Relaxed crystal structures

Tl4TiS4 (P21/c), relaxed in r2SCAN+rVV10:
{"group": "P2_1/c", "cell": {"a": 8.313, "b": 8.178, "c": 15.227, "beta": 104.56}, "sites": [["Tl", "4e", 0.0285, -0.0011, 0.1259], ["Tl", "4e", 0.1906, 0.6035, 0.1299], ["Tl", "4e", 0.3879, 0.2097, 0.8571], ["Tl", "4e", 0.4029, 0.1758, 0.1094], ["Ti", "4e", 0.2088, 0.6117, 0.8787], ["S", "4e", 0.0437, 0.1763, 0.7134], ["S", "4e", 0.1781, 0.1122, 0.4618], ["S", "4e", 0.2995, 0.6683, 0.4661], ["S", "4e", 0.3903, 0.554, 0.795]]}

Tl4SnS4 (P21/c), relaxed in r2SCAN+rVV10:
{"group": "P2_1/c", "cell": {"a": 8.313, "b": 8.215, "c": 15.312, "beta": 103.66}, "sites": [["Tl", "4e", 0.0269, -0.0184, 0.1227], ["Tl", "4e", 0.1995, 0.6009, 0.1343], ["Tl", "4e", 0.3964, 0.2033, 0.8609], ["Tl", "4e", 0.3904, 0.1731, 0.1129], ["Sn", "4e", 0.2084, 0.6157, 0.8793], ["S", "4e", 0.0559, 0.1869, 0.7171], ["S", "4e", 0.1762, 0.1196, 0.4674], ["S", "4e", 0.3025, 0.648, 0.4687], ["S", "4e", 0.4049, 0.5545, 0.7914]]}

Tl4SiS4 (Cc), relaxed in r2SCAN+rVV10:
{"group": "Cc", "cell": {"a": 12.526, "b": 11.183, "c": 7.512, "beta": 112.77}, "sites": [["Tl", "4a", 0.305, 0.709, 0], ["Tl", "4a", 0.0985, 0.1132, 0.0696], ["Tl", "4a", 0.7327, 0.874, -0.0215], ["Tl", "4a", 0.8952, 0.4978, -0.0262], ["Si", "4a", 0.0221, 0.7897, 0.025], ["S", "4a", 0.1887, 0.8524, 0.2094], ["S", "4a", 0.9392, 0.7221, 0.2028], ["S", "4a", 0.0429, 0.6515, 0.8467], ["S", "4a", 0.926, 0.9359, 0.8527]]}

In4SiS4 (Cc), relaxed in r2SCAN+rVV10:
{"group": "Cc", "cell": {"a": 13.62, "b": 10.829, "c": 6.842, "beta": 115.15}, "sites": [["In", "4a", 0.1295, 0.6123, -0.2787], ["In", "4a", 0.072, 0.1072, 0.0413], ["In", "4a", 0.76, 0.8902, -0.0886], ["In", "4a", 0.805, 0.39, 0], ["Si", "4a", -0.0065, 0.7424, 0.0259], ["S", "4a", 0.1527, 0.81, 0.2101], ["S", "4a", 0.9031, 0.7538, 0.2159], ["S", "4a", -0.0048, 0.5574, 0.9184], ["S", "4a", 0.9075, 0.8517, 0.7462]]}

Tl4SiS4 (I-4), relaxed in r2SCAN+rVV10:
{"group": "I-4", "cell": {"a": 8.509, "c": 6.664}, "sites": [["Tl", "8g", 0.381, 0.2138, 0.1068], ["Si", "2a", 0, 0, 0], ["S", "8g", 0.0379, 0.2078, 0.1711]]}

As4SeS4 (C2/c), relaxed in r2SCAN+rVV10:
{"group": "C2/c", "cell": {"a": 21.056, "b": 4.65, "c": 10.182, "beta": 108.67}, "sites": [["As", "8f", 0.0398, 0.0889, 0.11], ["As", "8f", 0.2089, 0.1005, 0.1167], ["Se", "4e", 0, 0.7591, 0.25], ["S", "8f", 0.1206, 0.7956, 0.0853], ["S", "8f", 0.2891, 0.7477, 0.1694]]}

As4SeS4 (C2/c), relaxed in r2SCAN:
{"group": "C2/c", "cell": {"a": 21.15, "b": 4.894, "c": 10.348, "beta": 108.93}, "sites": [["As", "8f", 0.0393, 0.0891, 0.1093], ["As", "8f", 0.2098, 0.0865, 0.1215], ["Se", "4e", 0, 0.7823, 0.25], ["S", "8f", 0.1209, 0.8049, 0.0953], ["S", "8f", 0.2861, 0.7384, 0.1689]]}

As4SeS4 (C2/c), relaxed in r2SCAN:
{"group": "C2/c", "cell": {"a": 20.814, "b": 4.555, "c": 10.765, "beta": 103.23}, "sites": [["As", "8f", 0.0242, 0.1601, 0.0938], ["As", "8f", 0.1827, 0.3105, 0.2432], ["Se", "4e", 0, 0.8186, 0.25], ["S", "8f", 0.1265, 0.0199, 0.081], ["S", "8f", 0.2464, -0.0252, 0.3717]]}

As4OS4 (C2/c), relaxed in r2SCAN+rVV10:
{"group": "C2/c", "cell": {"a": 20.527, "b": 4.713, "c": 9.357, "beta": 102.66}, "sites": [["As", "8f", 0.0339, 0.1318, 0.1101], ["As", "8f", 0.2058, 0.1164, 0.1128], ["O", "4e", 0, 0.9487, 0.25], ["S", "8f", 0.1187, 0.8219, 0.1219], ["S", "8f", 0.2891, 0.7837, 0.1595]]}

Tl4TiS4 (P-1), relaxed in r2SCAN+rVV10:
{"group": "P-1", "cell": {"a": 8.263, "b": 8.2, "c": 8.272, "alpha": 73.38, "beta": 72.83, "gamma": 91.48}, "sites": [["Tl", "2i", 0.0663, 0.034, 0.2395], ["Tl", "2i", 0.4582, 0.1977, 0.272], ["Tl", "2i", 0.2832, 0.6113, 0.2151], ["Tl", "2i", 0.8853, 0.4185, 0.262], ["Ti", "2i", 0.6711, 0.7977, 0.2566], ["S", "2i", 0.8411, 0.6976, 0.4242], ["S", "2i", 0.3986, 0.8105, 0.4203], ["S", "2i", 0.7828, 0.0699, 0.0858], ["S", "2i", 0.6686, 0.6252, 0.0885]]}

Tl4ZrS4 (P21/c), relaxed in r2SCAN+rVV10:
{"group": "P2_1/c", "cell": {"a": 8.394, "b": 8.251, "c": 15.368, "beta": 103.26}, "sites": [["Tl", "4e", 0.0258, -0.006, 0.1222], ["Tl", "4e", 0.1974, 0.6029, 0.131], ["Tl", "4e", 0.3925, 0.2013, 0.8607], ["Tl", "4e", 0.3968, 0.1744, 0.1118], ["Zr", "4e", 0.2051, 0.6094, 0.8773], ["S", "4e", 0.0564, 0.181, 0.7187], ["S", "4e", 0.1709, 0.124, 0.4662], ["S", "4e", 0.2978, 0.6564, 0.4663], ["S", "4e", 0.4076, 0.5484, 0.7946]]}

Tl4GeS4 (Cc), relaxed in r2SCAN+rVV10:
{"group": "Cc", "cell": {"a": 12.582, "b": 11.179, "c": 7.549, "beta": 112.21}, "sites": [["Tl", "4a", 0.305, 0.7062, 0], ["Tl", "4a", 0.0991, 0.1136, 0.0742], ["Tl", "4a", 0.734, 0.8714, -0.0201], ["Tl", "4a", 0.8969, 0.4931, -0.0155], ["Ge", "4a", 0.0249, 0.788, 0.0287], ["S", "4a", 0.1958, 0.8556, 0.2184], ["S", "4a", 0.9386, 0.7188, 0.2141], ["S", "4a", 0.0509, 0.64, 0.8533], ["S", "4a", 0.9266, 0.9395, 0.848]]}

Tl4SiS4 (P21/c), relaxed in r2SCAN+rVV10:
{"group": "P2_1/c", "cell": {"a": 8.253, "b": 8.092, "c": 15.002, "beta": 105.47}, "sites": [["Tl", "4e", 0.027, -0.0117, 0.1238], ["Tl", "4e", 0.1917, 0.6001, 0.1356], ["Tl", "4e", 0.3879, 0.2113, 0.8539], ["Tl", "4e", 0.3964, 0.1793, 0.1079], ["Si", "4e", 0.2136, 0.6168, 0.88], ["S", "4e", 0.0264, 0.1853, 0.7078], ["S", "4e", 0.1832, 0.0975, 0.4574], ["S", "4e", 0.307, 0.6781, 0.4672], ["S", "4e", 0.3774, 0.5602, 0.7957]]}
